Relaxed structures from a DFT study of the Σ15 (5-12)[11-2] symmetric tilt grain boundary in diamond-cubic C

They can include metastable forms and reference structures, such as a clean host or a free molecule. Learned potentials proposed many of the starting structures, and made any amorphous part.

One form of the boundary (C124), relaxed in r2SCAN:
124
Lattice="4.3601 0 0 0 7.9605 0 0 0 20.5444" pbc="T T T"
C 3.323 2.877 0.024
C 1.15 4.846 0.01
C 2.611 5.234 0.318
C 0.43 7.255 0.299
C 1.881 7.663 0.628
C 4.055 1.697 0.677
C 1.145 2.084 1.011
C 3.32 4.044 1.017
C 2.609 6.452 1.229
C 0.413 4.445 1.322
C 1.888 0.895 1.63
C 4.055 6.854 1.585
C 3.335 1.302 1.994
C 1.137 3.257 2.031
C 0.402 5.65 2.235
C 2.574 3.649 2.368
C 1.889 6.059 2.47
C 4.076 0.105 2.567
C 1.179 0.475 2.9
C 3.33 2.481 3.099
C 2.552 4.905 3.225
C 0.427 2.87 3.407
C 1.934 7.213 3.429
C 3.95 5.239 3.547
C 3.358 7.631 3.816
C 1.186 1.585 3.98
C 0.376 4.186 4.308
C 4.075 6.452 4.36
C 2.605 1.964 4.494
C 1.698 4.949 4.487
C 1.237 6.533 4.516
C 3.39 0.733 4.967
C 0.504 1 5.187
C 0.943 7.395 5.654
C 2.279 2.712 5.92
C 1.874 4.316 5.852
C 3.972 6.678 5.866
C 0.353 4.227 6.003
C 3.163 7.857 6.35
C 0.989 1.886 6.371
C 3.991 5.439 6.695
C 1.78 7.54 6.805
C 0.21 3.057 6.959
C 2.534 5.039 7.022
C 3.157 2.72 7.283
C 1.06 0.762 7.434
C 3.934 0.344 7.661
C 1.78 6.262 7.675
C 2.484 3.893 8.02
C 0.331 5.857 8.004
C 3.184 1.522 8.292
C 1.008 3.494 8.304
C 3.945 7.069 8.637
C 1.754 1.133 8.688
C 0.306 4.681 8.983
C 2.498 6.662 8.978
C 1.02 2.329 9.3
C 3.211 4.288 9.314
C 3.928 1.923 9.608
C 1.762 7.863 9.622
C 0.309 7.467 9.947
C 2.491 5.477 9.972
C 3.211 3.115 10.282
C 1.037 5.083 10.296
C 3.931 0.706 10.571
C 1.75 2.727 10.59
C 2.479 0.297 10.901
C 0.305 6.264 10.949
C 1.04 3.916 11.29
C 3.215 5.876 11.284
C 1.751 1.509 11.501
C 3.947 3.516 11.594
C 0.305 1.107 11.857
C 2.472 7.065 11.902
C 3.223 4.704 12.303
C 1.025 6.659 12.266
C 3.958 2.31 12.507
C 1.786 4.311 12.64
C 2.471 1.901 12.743
C 0.284 7.856 12.839
C 3.181 7.485 13.172
C 1.03 5.479 13.371
C 1.808 3.055 13.497
C 2.426 0.747 13.701
C 3.933 5.09 13.68
C 0.41 2.721 13.819
C 1.002 0.329 14.088
C 3.174 6.376 14.253
C 0.285 1.508 14.633
C 3.984 3.774 14.58
C 3.124 1.428 14.788
C 2.662 3.011 14.759
C 1.755 5.996 14.766
C 0.971 7.228 15.239
C 3.856 6.961 15.459
C 3.418 0.566 15.927
C 0.388 1.283 16.138
C 2.486 3.645 16.124
C 2.081 5.249 16.193
C 4.007 3.733 16.275
C 1.197 0.103 16.622
C 3.371 6.074 16.643
C 0.369 2.522 16.968
C 2.58 0.421 17.077
C 4.15 4.903 17.231
C 1.826 2.922 17.294
C 1.203 5.24 17.555
C 3.3 7.198 17.706
C 2.58 1.699 17.947
C 0.427 7.616 17.933
C 4.029 2.104 18.276
C 1.876 4.068 18.292
C 3.352 4.467 18.576
C 1.176 6.438 18.564
C 0.415 0.891 18.909
C 2.606 6.828 18.96
C 1.862 1.299 19.251
C 4.054 3.28 19.255
C 1.149 3.672 19.586
C 3.34 5.632 19.572
C 2.598 0.097 19.894
C 0.432 6.037 19.88
C 4.051 0.494 20.219
C 1.869 2.483 20.244

One form of the boundary (C124), relaxed in r2SCAN:
124
Lattice="4.3601 0 0 0 7.9605 0 0 0 20.5132" pbc="T T T"
C 1.847 3.694 0.287
C 4.021 5.685 0.34
C 3.291 0.073 0.673
C 1.109 6.075 0.674
C 2.574 2.481 0.884
C 0.374 0.485 1.007
C 4.02 2.889 1.256
C 1.854 4.883 1.291
C 3.302 5.289 1.659
C 1.104 7.249 1.692
C 0.358 1.712 1.939
C 2.551 7.628 2.005
C 1.851 2.089 2.121
C 4.051 4.093 2.236
C 1.127 4.463 2.558
C 2.519 0.894 2.845
C 3.312 6.472 2.753
C 1.9 3.265 3.044
C 0.401 6.873 3.063
C 3.883 1.312 3.27
C 3.291 3.717 3.458
C 1.176 5.585 3.629
C 0.335 0.244 3.99
C 1.687 0.911 4.117
C 3.433 2.446 4.198
C 2.606 5.964 4.152
C 1.82 2.445 4.308
C 3.4 4.736 4.625
C 0.528 4.978 4.813
C 1.036 3.323 5.239
C 1.897 0.288 5.493
C 4.045 2.697 5.494
C 2.295 6.683 5.573
C 0.373 0.236 5.657
C 3.232 3.887 6.029
C 1.013 5.845 6.015
C 4.032 1.453 6.345
C 1.815 3.54 6.45
C 0.232 7.02 6.607
C 2.567 1.046 6.66
C 3.184 6.686 6.936
C 1.096 4.724 7.074
C 1.815 2.268 7.322
C 3.974 4.32 7.32
C 0.364 1.867 7.652
C 2.516 7.861 7.667
C 3.219 5.494 7.949
C 1.038 7.462 7.949
C 3.98 3.079 8.288
C 1.79 5.099 8.331
C 0.338 0.69 8.629
C 2.534 2.668 8.626
C 1.054 6.297 8.944
C 3.245 0.296 8.966
C 1.796 3.871 9.267
C 3.962 5.893 9.261
C 2.525 1.485 9.62
C 0.344 3.476 9.596
C 1.067 1.093 9.939
C 3.246 7.079 9.94
C 3.966 4.675 10.222
C 1.782 6.695 10.233
C 2.513 4.267 10.544
C 0.339 2.275 10.596
C 3.251 1.886 10.93
C 1.069 7.888 10.93
C 1.786 5.479 11.141
C 3.986 7.476 11.263
C 2.506 3.077 11.547
C 0.34 5.071 11.513
C 3.256 0.711 11.948
C 1.058 2.671 11.915
C 4.003 6.248 12.195
C 1.809 0.332 12.261
C 2.509 5.871 12.378
C 0.309 3.868 12.493
C 3.233 3.498 12.814
C 1.048 1.489 13.01
C 1.841 7.067 13.101
C 3.959 1.087 13.32
C 2.46 4.695 13.301
C 0.477 6.648 13.527
C 1.069 4.244 13.715
C 3.184 2.375 13.886
C 4.025 7.717 14.247
C 1.754 1.996 14.409
C 2.673 7.05 14.373
C 0.927 5.514 14.454
C 2.54 5.515 14.564
C 0.96 3.224 14.882
C 3.832 2.982 15.07
C 3.324 4.637 15.496
C 2.464 7.673 15.75
C 2.065 1.278 15.83
C 0.315 5.263 15.751
C 3.987 7.725 15.914
C 3.347 2.116 16.272
C 1.128 4.073 16.286
C 0.328 6.508 16.602
C 2.545 4.42 16.707
C 4.128 0.94 16.864
C 1.793 6.914 16.917
C 1.176 1.275 17.193
C 3.264 3.237 17.331
C 0.386 3.64 17.576
C 2.545 5.693 17.578
C 1.844 0.099 17.924
C 3.996 6.093 17.909
C 3.322 0.499 18.206
C 1.141 2.467 18.205
C 0.38 4.882 18.545
C 2.571 2.861 18.588
C 1.826 5.292 18.882
C 4.022 7.27 18.886
C 3.306 1.663 19.201
C 1.115 7.665 19.223
C 0.398 2.068 19.517
C 2.564 4.09 19.524
C 4.016 4.484 19.853
C 1.836 6.475 19.877
C 1.114 0.882 20.197
C 3.293 6.868 20.196
C 2.579 1.265 20.49
C 0.394 3.285 20.479

One form of the boundary (C124), relaxed in r2SCAN:
124
Lattice="4.3601 0 0 0 7.9605 0 0 0 20.5098" pbc="T T T"
C 1.912 3.667 0.242
C 4.086 5.664 0.29
C 3.351 0.048 0.628
C 1.174 6.05 0.627
C 2.642 2.455 0.84
C 0.444 0.45 0.936
C 4.087 2.859 1.196
C 1.918 4.859 1.243
C 3.365 5.268 1.605
C 1.165 7.224 1.649
C 0.437 1.657 1.848
C 2.605 7.614 1.978
C 1.922 2.06 2.086
C 4.105 4.069 2.174
C 1.206 4.435 2.51
C 3.356 6.449 2.712
C 2.586 0.906 2.832
C 1.967 3.211 3.049
C 0.455 6.837 3.029
C 4.005 1.25 3.151
C 3.39 3.634 3.419
C 1.203 5.545 3.584
C 0.422 0.207 3.971
C 4.113 2.462 3.972
C 1.775 0.912 4.142
C 2.616 5.908 4.098
C 1.277 2.542 4.154
C 3.399 4.699 4.558
C 0.505 4.976 4.781
C 2.485 0.24 5.321
C 0.939 3.429 5.263
C 4.108 0.215 5.428
C 3.961 2.722 5.475
C 2.277 6.647 5.533
C 3.15 3.898 5.945
C 0.951 5.901 5.948
C 3.95 1.519 6.325
C 1.763 3.585 6.411
C 0.137 7.067 6.5
C 2.518 1.085 6.648
C 3.12 6.668 6.913
C 1.031 4.769 7.033
C 1.744 2.297 7.272
C 3.912 4.34 7.262
C 0.314 1.895 7.603
C 2.45 7.882 7.618
C 3.156 5.507 7.907
C 0.968 7.509 7.866
C 3.919 3.104 8.235
C 1.721 5.13 8.288
C 0.276 0.718 8.573
C 2.472 2.695 8.576
C 3.179 0.32 8.911
C 0.984 6.33 8.883
C 1.73 3.898 9.22
C 3.898 5.917 9.209
C 0.279 3.501 9.545
C 2.462 1.511 9.57
C 1.006 1.117 9.889
C 3.18 7.11 9.88
C 3.902 4.701 10.169
C 1.717 6.727 10.18
C 0.275 2.297 10.544
C 2.448 4.294 10.496
C 3.186 1.91 10.882
C 1.009 7.913 10.883
C 1.718 5.506 11.095
C 3.917 7.511 11.191
C 2.442 3.102 11.498
C 0.273 5.102 11.451
C 3.195 0.736 11.904
C 0.995 2.692 11.86
C 3.924 6.304 12.103
C 1.755 0.346 12.233
C 2.438 5.901 12.341
C 0.255 3.892 12.429
C 3.154 3.526 12.765
C 1.004 1.512 12.967
C 1.774 7.054 13.087
C 3.905 1.124 13.284
C 2.394 4.75 13.303
C 0.355 6.71 13.406
C 0.97 4.326 13.674
C 3.157 2.415 13.839
C 0.247 5.499 14.227
C 3.939 7.754 14.226
C 1.744 2.053 14.353
C 3.083 5.418 14.409
C 2.586 7.049 14.397
C 0.962 3.261 14.813
C 3.855 2.984 15.036
C 3.421 4.532 15.518
C 1.875 7.721 15.576
C 0.399 5.239 15.73
C 0.253 7.745 15.683
C 2.084 1.313 15.788
C 3.409 2.06 16.203
C 1.21 4.062 16.2
C 0.41 6.441 16.579
C 2.597 4.376 16.665
C 4.223 0.894 16.755
C 1.842 6.875 16.903
C 1.24 1.292 17.168
C 3.329 3.191 17.288
C 0.448 3.621 17.517
C 2.616 5.664 17.527
C 1.91 0.078 17.873
C 4.046 6.065 17.858
C 3.393 0.452 18.121
C 1.205 2.453 18.162
C 2.639 2.831 18.543
C 0.441 4.856 18.49
C 1.888 5.266 18.831
C 4.084 7.243 18.828
C 3.376 1.63 19.138
C 1.181 7.641 19.166
C 0.462 2.044 19.464
C 2.631 4.063 19.474
C 4.081 4.46 19.8
C 1.898 6.45 19.824
C 1.18 0.85 20.135
C 3.354 6.844 20.144
C 2.643 1.234 20.435
C 0.459 3.259 20.424

The cleaved cell (C124), relaxed in r2SCAN:
124
Lattice="4.3601 0 0 0 7.9605 0 0 0 33.5444" pbc="T T F"
C 0.28 1.091 6.883
C 3.282 1.226 7.047
C 0.698 7.583 7.047
C 3.977 6.816 7.344
C 1.848 4.209 7.394
C 2.424 2.428 7.632
C 0.509 4.262 7.673
C 3.046 7.889 7.805
C 1.038 1.899 7.908
C 4.022 5.494 8.138
C 1.695 7.505 8.181
C 2.568 5.049 8.448
C 0.259 3.056 8.522
C 1.007 0.723 8.931
C 3.191 2.709 8.909
C 1.765 6.259 9.112
C 3.911 0.326 9.233
C 2.507 3.9 9.547
C 0.334 5.874 9.498
C 3.192 1.509 9.868
C 1.035 3.497 9.85
C 1.746 1.11 10.202
C 3.942 7.065 10.159
C 0.314 4.69 10.494
C 2.492 6.661 10.462
C 1.024 2.317 10.828
C 3.221 4.304 10.832
C 1.757 7.851 11.133
C 3.932 1.913 11.158
C 2.49 5.483 11.477
C 0.31 7.458 11.474
C 3.214 3.116 11.807
C 1.04 5.088 11.81
C 3.937 0.699 12.107
C 1.756 2.719 12.114
C 2.481 0.29 12.42
C 0.308 6.262 12.471
C 1.043 3.914 12.805
C 3.216 5.878 12.798
C 1.756 1.502 13.024
C 3.95 3.516 13.116
C 0.31 1.1 13.387
C 2.474 7.062 13.422
C 3.225 4.703 13.821
C 1.028 6.655 13.789
C 3.963 2.308 14.03
C 1.789 4.309 14.158
C 2.476 1.897 14.265
C 0.289 7.852 14.365
C 3.185 7.482 14.694
C 1.033 5.476 14.891
C 1.811 3.052 15.017
C 2.43 0.744 15.224
C 3.935 5.089 15.199
C 0.414 2.719 15.341
C 1.007 0.325 15.612
C 3.177 6.372 15.774
C 3.987 3.773 16.101
C 0.289 1.505 16.155
C 3.128 1.424 16.311
C 2.666 3.009 16.281
C 1.759 5.992 16.288
C 0.975 7.224 16.761
C 3.86 6.957 16.98
C 3.423 0.562 17.448
C 2.491 3.642 17.647
C 0.393 1.28 17.66
C 2.085 5.245 17.715
C 4.011 3.731 17.799
C 1.202 0.098 18.142
C 3.375 6.07 18.165
C 0.374 2.519 18.489
C 2.586 0.416 18.598
C 1.832 2.919 18.817
C 4.154 4.901 18.757
C 1.207 5.237 19.079
C 3.304 7.193 19.228
C 2.587 1.693 19.467
C 0.433 7.611 19.451
C 4.035 2.1 19.797
C 1.881 4.065 19.817
C 3.355 4.466 20.105
C 1.18 6.435 20.087
C 0.421 0.884 20.422
C 2.609 6.822 20.485
C 1.868 1.292 20.768
C 4.06 3.28 20.777
C 1.156 3.671 21.111
C 3.342 5.632 21.107
C 2.601 0.088 21.418
C 0.436 6.036 21.406
C 4.058 0.485 21.726
C 1.88 2.476 21.757
C 3.333 2.876 22.085
C 1.157 4.85 22.082
C 2.611 5.235 22.408
C 0.425 7.249 22.368
C 4.067 1.685 22.709
C 1.874 7.651 22.706
C 1.159 2.074 23.059
C 3.338 4.048 23.094
C 2.597 6.451 23.338
C 0.428 4.455 23.395
C 1.884 0.876 23.688
C 4.043 6.848 23.667
C 3.355 1.28 23.992
C 1.179 3.259 24.054
C 0.398 5.671 24.315
C 2.612 3.644 24.44
C 4.041 0.09 24.627
C 1.857 6.065 24.613
C 1.108 0.436 25.015
C 3.416 2.431 25.097
C 0.509 2.877 25.411
C 2.543 4.889 25.368
C 1.888 7.241 25.632
C 3.894 5.274 25.743
C 1.358 1.641 25.869
C 3.273 7.773 25.906
C 2.698 1.585 26.146
C 0.464 4.2 26.206
C 1.545 4.969 26.5
C 4.131 6.573 26.496
C 1.13 6.438 26.662
